Relaxed point defects in Zn2TaN3 (Cmc21)

Each is one defect in a periodic cell, named by the atoms that it adds and removes. Nearby atoms may have rearranged, and its site needn't be the most stable one. Unless it was free, the lattice is the bulk crystal's, which may come from another functional.

Ta in place of one N atom (N35Ta13Zn24, charge -5, atomic moments summing to 0.7 μB), loosely relaxed in r2SCAN:
72
Lattice="-9.7975 0 0 -4.8987 8.5997 0 0 0 -10.7528" pbc="T T T"
Zn -3.134 4.798 -10.661
Zn -8.109 7.707 -10.672
Ta -9.695 4.711 -10.648
Zn -11.464 7.825 -10.633
Ta -4.872 7.628 -10.542
Ta -6.967 2.757 -9.516
N -4.813 2.191 -9.266
N -1.599 1.8 -8.792
N -9.865 4.969 -8.69
N -8.245 7.693 -8.675
N -6.584 4.583 -8.623
N -3.349 4.627 -8.64
N -11.351 7.62 -8.626
N -4.883 7.546 -8.539
Ta -9.668 1.116 -8.412
Zn -3.38 1.079 -8.089
Zn -6.634 6.562 -8.081
Zn -11.473 3.695 -8.036
Zn -12.985 6.546 -8.046
Ta -9.784 6.78 -7.985
Zn -6.709 0.891 -7.777
Ta -4.919 3.708 -7.837
Zn -8.621 3.543 -7.73
N -9.748 0.878 -6.157
N -6.528 6.686 -6.051
N -3.26 0.891 -5.998
N -11.312 3.841 -5.997
N -9.793 6.618 -5.98
N -13.033 6.688 -6.024
N -6.472 0.834 -5.79
N -8.254 3.875 -5.799
N -4.89 3.878 -5.774
Ta -4.878 7.602 -5.628
Ta -4.857 1.827 -5.538
Zn -1.598 1.893 -5.501
Zn -8.137 1.893 -5.376
Zn -3.133 4.842 -5.357
Ta -9.816 4.784 -5.255
Zn -6.601 4.87 -5.294
Zn -8.095 7.638 -5.299
Zn -11.47 7.573 -5.184
N -4.881 7.651 -3.627
N -1.611 1.941 -3.448
N -4.871 1.994 -3.381
N -8.232 1.932 -3.32
N -6.511 4.848 -3.266
N -9.774 4.857 -3.268
N -3.157 4.874 -3.35
N -8.233 7.598 -3.275
N -11.351 7.629 -3.164
Ta -9.854 0.931 -2.958
Ta -4.82 3.932 -3.031
Zn -3.213 0.937 -2.751
Zn -6.594 0.988 -2.7
Zn -11.465 3.776 -2.609
Zn -8.054 3.772 -2.567
Ta -9.784 6.708 -2.575
Zn -6.535 6.73 -2.608
Zn -13.051 6.7 -2.549
N -10.05 0.657 -1.09
N -4.663 3.938 -1.066
N -3.305 0.901 -0.74
N -6.589 1.127 -0.658
N -11.256 3.818 -0.605
N -9.801 6.595 -0.605
N -6.467 6.782 -0.568
N -8.069 3.939 -0.531
N -13.086 6.77 -0.507
Ta -4.838 2.051 -0.412
Zn -6.302 4.896 -0.217
Zn -8.566 1.423 -0.08
Zn -1.67 1.843 -0.061
